Relaxed structures: Fdd2 PtF4(010) on C2/c SrGa4O7(100)

2 cells of PtF4(010) on 1 of SrGa4O7(100), with [001] along [001]; the film is strained by +3.1% and −0.2% in the plane and −0.4% along its normal. The learned potential PET-MAD placed the film on the substrate, for up to three pairs of terminations. DFT then relaxed up to 6 Å on each side of the interface, with the rest of the substrate held and the rest of the film rigid, and the same atoms of each slab alone.

The interface (64 F, 24 Ga, 42 O, 16 Pt and 6 Sr atoms), relaxed in r2SCAN+rVV10:
152
Lattice="5.7054 0 0 0 9.2136 0 0 0 51.2" pbc="T T F"
O 3.527 9.06 6.626
Sr 4.581 6.844 7.039
O 3.481 4.676 7.537
O 5.555 2.338 7.592
Ga 4.614 0.867 7.733
O 0.439 5.246 7.789
Ga 2.163 8.857 7.935
Ga 4.971 3.895 8.252
Ga 2.101 5.417 8.435
O 2.631 7.177 8.418
O 0.29 8.779 8.388
O 3.082 0.997 8.851
O 4.805 3.959 10.161
O 1.937 4.927 10.212
Ga 0.311 8.374 10.346
Ga 3.169 0.825 10.665
O 5.331 6.785 10.905
Ga 3.206 3.977 11.149
Ga 0.287 5.108 11.072
O 1.915 8.768 11.134
O 4.846 0.33 11.152
O 2.66 2.317 11.522
Sr 0.634 1.728 12.663
O 0.634 4.276 12.663
O 3.487 4.937 12.663
Sr 3.487 7.485 12.663
O 2.158 0.436 14.17
O 4.531 2.369 14.226
Ga 3.885 4.05 14.21
Ga 1.033 5.164 14.21
O 1.678 6.844 14.226
O 5.011 8.777 14.17
Ga 3.818 0.814 14.843
Ga 0.966 8.399 14.843
O 2.22 4.017 15.104
O 5.073 5.197 15.104
O 3.724 0.59 16.7
O 0.871 8.624 16.7
Ga 2.125 3.793 16.961
Ga 4.978 5.421 16.961
Ga 2.058 0.557 17.595
O 1.413 2.237 17.578
O 3.785 4.17 17.634
O 0.933 5.043 17.634
O 4.265 6.976 17.578
Ga 4.911 8.657 17.595
O 5.309 0.331 19.141
Sr 5.309 2.879 19.141
Sr 2.457 6.335 19.141
O 2.457 8.883 19.141
O 3.353 2.348 20.451
O 1.055 4.272 20.501
O 0.507 7.023 20.542
Ga 2.876 0.614 20.632
Ga 0.029 8.751 20.759
O 3.813 5.181 21.073
Ga 2.597 3.728 21.287
Ga 5.66 5.496 21.302
O 1.31 0.59 21.621
O 4.108 8.964 21.672
O 2.458 3.995 23.123
O 5.538 5.16 23.122
Ga 3.718 5.335 23.263
Ga 1.053 0.718 23.516
O 3.039 6.961 23.489
Ga 4.022 8.509 23.501
O 0.156 2.257 23.646
O 0.105 8.379 23.666
Ga 0.838 3.823 24.123
O 2.704 0.279 24.525
F 3.706 4.746 25.281
Sr 1.621 7.172 25.39
F 2.247 2.641 25.541
O 0.831 4.84 25.643
F 4.852 7.083 25.595
F 0.517 0.437 25.814
Pt 2.195 1.008 26.493
Pt 4.923 5.452 26.59
F 3.323 6.248 27.399
F 3.874 1.619 27.453
F 2.179 8.498 27.589
F 5.148 3.83 27.711
F 0.716 6.176 27.731
F 1.317 1.639 28.034
F 2.479 3.927 28.048
F 5.201 8.518 28.143
Pt 3.811 2.959 28.941
Pt 0.902 7.637 29.023
F 5.383 2.021 29.825
F 2.496 6.676 29.849
F 2.653 2.032 30.086
F 5.414 6.672 30.085
F 3.94 4.315 30.382
F 1.129 8.986 30.421
F 1.195 4.37 30.537
F 4.058 8.952 30.555
Pt 5.358 0.82 31.368
Pt 2.505 5.427 31.368
F 1.149 1.94 32.178
F 4.101 1.969 32.183
F 4.002 6.547 32.178
F 1.249 6.576 32.183
F 2.578 4.246 32.943
F 5.529 4.266 32.929
F 2.677 8.873 32.929
F 5.431 8.853 32.943
Pt 1.082 3.12 33.749
Pt 3.935 7.727 33.749
F 2.563 1.975 34.558
F 5.543 2.002 34.596
F 2.69 6.609 34.596
F 5.415 6.582 34.558
F 1.131 4.28 35.338
F 4.119 4.306 35.297
F 1.266 8.913 35.297
F 3.984 8.887 35.338
Pt 2.505 0.82 36.147
Pt 5.358 5.427 36.147
F 4.002 1.94 36.958
F 1.249 1.969 36.962
F 1.149 6.547 36.958
F 4.101 6.576 36.962
F 5.431 4.246 37.722
F 2.677 4.266 37.708
F 2.578 8.853 37.722
F 5.529 8.873 37.708
Pt 3.935 3.12 38.529
Pt 1.082 7.727 38.529
F 2.63 2.051 39.315
F 5.483 6.657 39.315
F 5.378 1.989 39.374
F 2.525 6.596 39.374
F 3.971 4.247 40.154
F 1.118 8.853 40.154
F 1.083 4.383 40.43
F 3.936 8.99 40.43
Pt 5.408 0.811 40.983
Pt 2.555 5.418 40.983
F 1.325 1.891 41.489
F 4.178 6.498 41.489
F 4.196 2.042 41.858
F 1.343 6.649 41.858
F 2.789 4.361 42.632
F 5.642 8.968 42.632
Pt 2.476 2.318 43.076
Pt 5.329 6.925 43.076
F 2.172 0.57 43.665
F 5.025 5.177 43.665
F 0.919 3.002 43.866
F 3.771 7.609 43.866
F 3.648 2.632 44.502
F 0.796 7.239 44.502

The strained slab of Fdd2 PtF4(010) alone (64 F and 16 Pt atoms), relaxed in r2SCAN+rVV10:
80
Lattice="5.7054 0 0 0 9.2136 0 0 0 32" pbc="T T F"
F 5.243 0.307 6.585
F 2.377 4.907 6.581
F 2.489 0.297 6.868
F 5.331 4.918 6.869
F 1.097 2.749 7.63
F 3.983 7.354 7.637
Pt 1.121 4.592 7.925
Pt 3.986 9.198 7.926
F 4.031 2.05 8.245
F 1.192 6.657 8.246
F 2.769 4.438 9.146
F 5.635 9.053 9.145
F 5.486 4.311 9.418
F 2.646 8.913 9.418
Pt 3.981 3.105 9.897
Pt 1.135 7.714 9.896
F 2.543 2.047 10.524
F 5.399 6.659 10.521
F 5.42 1.958 10.71
F 2.57 6.562 10.709
F 4.001 4.226 11.53
F 1.263 4.321 11.511
F 1.149 8.835 11.53
F 4.116 8.927 11.511
Pt 5.411 0.803 12.313
Pt 2.558 5.41 12.313
F 1.203 1.923 13.123
F 4.155 1.952 13.128
F 4.055 6.53 13.123
F 1.302 6.559 13.128
F 2.631 4.23 13.888
F 5.583 4.25 13.874
F 5.484 8.836 13.888
F 2.73 8.856 13.874
Pt 1.136 3.104 14.694
Pt 3.988 7.711 14.694
F 2.616 1.958 15.503
F 5.596 1.986 15.541
F 2.743 6.593 15.541
F 5.469 6.565 15.503
F 4.172 4.289 16.242
F 1.32 8.896 16.242
F 1.184 4.263 16.283
F 4.037 8.87 16.283
Pt 2.558 0.803 17.092
Pt 5.411 5.41 17.092
F 4.055 1.923 17.902
F 1.302 1.952 17.907
F 1.203 6.53 17.902
F 4.155 6.559 17.907
F 2.73 4.25 18.653
F 5.484 4.23 18.667
F 2.631 8.836 18.667
F 5.583 8.856 18.653
Pt 3.988 3.104 19.473
Pt 1.136 7.711 19.473
F 2.684 2.034 20.26
F 5.431 1.973 20.319
F 2.578 6.579 20.319
F 5.536 6.641 20.26
F 4.024 4.23 21.099
F 1.172 8.837 21.099
F 1.137 4.366 21.375
F 3.989 8.973 21.375
Pt 5.461 0.795 21.928
Pt 2.608 5.402 21.928
F 1.379 1.874 22.434
F 4.231 6.481 22.434
F 4.249 2.025 22.803
F 1.396 6.632 22.803
F 2.842 4.344 23.577
F 5.695 8.951 23.577
Pt 2.529 2.301 24.021
Pt 5.382 6.908 24.021
F 2.226 0.554 24.61
F 5.078 5.16 24.61
F 0.972 2.985 24.811
F 3.825 7.592 24.811
F 3.702 2.615 25.447
F 0.849 7.222 25.447

The interface (64 F, 24 Ga, 42 O, 16 Pt and 6 Sr atoms), relaxed in r2SCAN+rVV10:
152
Lattice="5.7054 0 0 0 9.2136 0 0 0 51.2" pbc="T T F"
O 0.101 2.449 6.652
O 3.186 3.858 6.881
O 2.958 6.832 6.868
O 0.336 5.387 6.978
Ga 5.174 0.917 7.056
Ga 4.935 4.009 7.185
Ga 2.103 5.235 7.217
Ga 2.339 8.292 7.527
O 0.485 8.691 7.53
O 3.442 0.593 7.56
O 4.875 3.921 9.185
O 2.029 5.194 9.196
Ga 3.274 0.928 9.416
Ga 0.274 8.289 9.375
O 2.144 8.602 9.581
Ga 3.219 4.06 10.012
Ga 0.358 5.1 9.98
O 4.919 0.42 10.05
O 2.547 2.344 10.187
O 5.399 6.805 10.161
Sr 0.634 1.728 11.604
O 0.634 4.276 11.604
O 3.487 4.937 11.604
Sr 3.487 7.485 11.604
O 2.158 0.436 13.11
O 5.011 8.777 13.11
O 4.531 2.369 13.167
Ga 3.885 4.05 13.15
Ga 1.033 5.164 13.15
O 1.678 6.844 13.167
Ga 3.818 0.814 13.784
Ga 0.966 8.399 13.784
O 2.22 4.017 14.045
O 5.073 5.197 14.045
O 3.724 0.59 15.64
O 0.871 8.624 15.64
Ga 2.125 3.793 15.902
Ga 4.978 5.421 15.902
Ga 2.058 0.557 16.535
O 1.413 2.237 16.519
O 4.265 6.976 16.519
Ga 4.911 8.657 16.535
O 3.785 4.17 16.575
O 0.933 5.043 16.575
O 5.309 0.331 18.082
Sr 5.309 2.879 18.082
Sr 2.457 6.335 18.082
O 2.457 8.883 18.082
O 0.603 6.924 19.517
Ga 2.851 0.568 19.618
O 1.174 4.153 19.639
Ga 5.683 8.591 19.573
O 3.99 5.013 19.727
O 3.511 2.232 19.816
Ga 5.691 5.401 20.309
O 1.149 0.544 20.41
Ga 2.78 3.801 20.451
O 4.018 8.559 20.454
Ga 1.019 0.866 22.215
O 0.027 5.48 22.157
O 2.721 4.077 22.345
Ga 3.916 8.36 22.294
O 0.472 2.502 22.657
O 2.62 0.327 22.87
Ga 4.04 5.258 23.039
O 3.247 6.86 23.029
O 5.489 8.952 23.021
Ga 0.928 4.167 23.302
Sr 4.101 1.982 23.861
O 4.896 4.187 24.223
Sr 1.442 7.661 24.475
O 1.225 5.262 24.914
F 2.316 3.068 25.101
F 3.044 0.15 25.453
F 3.496 5.813 25.687
F 5.7 8.783 26.069
F 4.851 2.029 26.189
Pt 2.274 4.51 26.397
Pt 4.204 0.43 26.974
F 0.922 3.358 27.322
F 3.459 7.869 27.464
F 3.499 3.71 27.636
F 2.541 1.103 27.904
F 2.1 5.82 27.896
F 5.035 5.756 28.094
F 5.476 0.715 28.431
Pt 1.087 2.18 28.966
Pt 3.645 6.659 28.979
F 5.178 3.18 29.819
F 2.263 3.377 29.803
F 4.955 7.692 29.839
F 2.168 7.776 29.824
F 3.6 0.845 30.51
F 3.677 5.455 30.522
F 0.959 0.995 30.583
F 0.748 5.487 30.57
Pt 5.178 4.372 31.377
Pt 2.325 8.979 31.377
F 0.729 3.222 32.192
F 3.681 3.252 32.187
F 3.581 7.829 32.192
F 0.828 7.859 32.187
F 5.006 0.925 32.938
F 2.153 5.532 32.938
F 2.252 0.945 32.952
F 5.105 5.552 32.952
Pt 3.748 2.071 33.758
Pt 0.895 6.678 33.758
F 2.267 3.217 34.567
F 4.992 3.189 34.605
F 2.14 7.796 34.605
F 5.12 7.823 34.567
F 0.711 0.886 35.306
F 3.699 0.912 35.346
F 0.846 5.518 35.346
F 3.563 5.493 35.306
Pt 2.325 4.372 36.156
Pt 5.178 8.979 36.156
F 3.581 3.222 36.971
F 0.828 3.252 36.966
F 0.729 7.829 36.971
F 3.681 7.859 36.966
F 2.153 0.925 37.717
F 5.105 0.945 37.731
F 5.006 5.532 37.717
F 2.252 5.552 37.731
Pt 0.895 2.071 38.537
Pt 3.748 6.678 38.537
F 2.2 3.141 39.324
F 5.052 7.748 39.324
F 5.158 3.202 39.383
F 2.305 7.809 39.383
F 0.859 0.945 40.163
F 3.711 5.552 40.163
F 3.747 0.809 40.439
F 0.894 5.415 40.439
Pt 5.128 4.38 40.992
Pt 2.275 8.987 40.992
F 3.505 3.3 41.498
F 0.652 7.907 41.498
F 0.634 3.15 41.867
F 3.487 7.756 41.867
F 2.041 0.831 42.641
F 4.893 5.437 42.641
Pt 2.354 2.874 43.085
Pt 5.207 7.481 43.085
F 5.51 0.014 43.674
F 2.658 4.621 43.674
F 3.911 2.19 43.875
F 1.058 6.796 43.875
F 1.181 2.56 44.511
F 4.034 7.167 44.511

The interface (64 F, 24 Ga, 42 O, 16 Pt and 6 Sr atoms), relaxed in r2SCAN+rVV10:
152
Lattice="5.7054 0 0 0 9.2136 0 0 0 51.2" pbc="T T F"
O 1.143 0.015 6.835
O 3.999 9.194 6.83
Sr 2.345 2.214 7.165
Sr 5.206 6.998 7.164
Ga 5.364 0.55 7.935
Ga 2.516 8.66 7.928
O 0.07 2.299 8.119
O 3.418 4.145 8.09
O 0.568 5.059 8.085
O 2.922 6.909 8.111
Ga 5.085 3.833 8.788
Ga 2.232 5.376 8.787
O 3.035 0.829 9.072
O 0.172 8.378 9.076
O 4.872 4.059 10.617
O 2.019 5.159 10.617
Ga 3.149 0.813 10.9
Ga 0.296 8.399 10.902
Ga 3.211 4.026 11.546
Ga 0.359 5.19 11.548
O 4.816 0.436 11.582
O 2.521 2.38 11.598
O 5.373 6.834 11.605
O 1.963 8.777 11.582
Sr 0.634 1.728 13.089
O 0.634 4.276 13.089
O 3.487 4.937 13.089
Sr 3.487 7.485 13.089
O 2.158 0.436 14.596
Ga 3.885 4.05 14.636
Ga 1.033 5.164 14.636
O 5.011 8.777 14.596
O 4.531 2.369 14.652
O 1.678 6.844 14.652
Ga 3.818 0.814 15.269
Ga 0.966 8.399 15.269
O 2.22 4.017 15.53
O 5.073 5.197 15.53
O 3.724 0.59 17.126
O 0.871 8.624 17.126
Ga 2.125 3.793 17.387
Ga 4.978 5.421 17.387
Ga 2.058 0.557 18.021
O 1.413 2.237 18.004
O 4.265 6.976 18.004
Ga 4.911 8.657 18.021
O 3.785 4.17 18.06
O 0.933 5.043 18.06
O 5.309 0.331 19.567
Sr 5.309 2.879 19.567
Sr 2.457 6.335 19.567
O 2.457 8.883 19.567
O 1.184 4.235 21.03
O 4.077 5.007 20.96
O 0.583 7.081 21.035
Ga 2.645 0.562 21.117
O 3.519 2.162 21.124
Ga 5.498 8.727 21.28
Ga 2.861 3.764 21.532
Ga 5.691 5.513 21.612
O 3.684 8.464 21.922
O 1.011 0.878 21.972
O 2.792 4.194 23.362
O 5.607 5.047 23.507
O 5.614 8.37 23.512
Ga 3.842 8.387 23.839
Ga 1.014 0.546 23.886
Ga 1.208 3.979 24.169
Ga 4.02 5.075 24.38
O 2.655 0.297 24.521
O 0.784 2.356 24.745
O 3.515 6.737 24.88
F 5.169 0.535 25.548
F 4.114 3.415 25.473
F 0.8 7.202 25.572
F 1.88 4.83 25.745
Pt 5.378 2.209 26.444
Pt 2.308 6.608 26.529
F 1.192 1.345 27.379
F 2.594 8.318 27.444
F 5.586 3.87 27.538
F 4.027 5.989 27.471
F 4.231 1.774 27.889
F 2.675 3.8 27.916
F 5.454 8.394 27.919
F 1.194 6.286 28.012
Pt 4.12 4.571 28.837
Pt 1.222 9.162 28.789
F 2.829 0.833 29.697
F 5.703 5.384 29.781
F 0.065 0.897 29.905
F 2.889 5.463 29.924
F 1.396 7.838 30.248
F 4.271 3.211 30.263
F 1.521 3.152 30.379
F 4.369 7.751 30.371
Pt 2.83 2.1 31.211
Pt 5.682 6.707 31.211
F 1.573 0.95 32.027
F 4.327 0.98 32.022
F 1.474 5.587 32.022
F 4.426 5.557 32.027
F 0.149 3.26 32.772
F 2.903 3.28 32.786
F 0.05 7.887 32.786
F 3.002 7.867 32.772
Pt 1.407 4.406 33.593
Pt 4.26 9.013 33.593
F 0.035 0.945 34.401
F 3.015 0.917 34.439
F 0.162 5.524 34.439
F 2.887 5.551 34.401
F 4.444 3.221 35.141
F 1.591 7.827 35.141
F 1.456 3.246 35.181
F 4.308 7.853 35.181
Pt 5.682 2.1 35.99
Pt 2.83 6.707 35.99
F 1.474 0.98 36.801
F 4.426 0.95 36.806
F 1.573 5.557 36.806
F 4.327 5.587 36.801
F 0.05 3.28 37.566
F 3.002 3.26 37.551
F 0.149 7.867 37.551
F 2.903 7.887 37.566
Pt 4.26 4.406 38.372
Pt 1.407 9.013 38.372
F 0.102 0.869 39.158
F 2.85 0.93 39.217
F 2.955 5.476 39.158
F 5.702 5.537 39.217
F 4.296 3.28 39.998
F 1.443 7.887 39.998
F 1.408 3.143 40.273
F 4.261 7.75 40.273
Pt 2.88 2.108 40.827
Pt 0.027 6.715 40.827
F 4.503 1.028 41.332
F 1.65 5.635 41.332
F 1.667 0.878 41.702
F 4.52 5.484 41.702
F 3.114 3.166 42.475
F 0.261 7.772 42.475
Pt 5.654 0.602 42.919
Pt 2.801 5.209 42.919
F 5.35 2.349 43.508
F 2.497 6.956 43.508
F 1.244 4.524 43.71
F 4.096 9.131 43.71
F 1.12 0.288 44.345
F 3.973 4.895 44.345
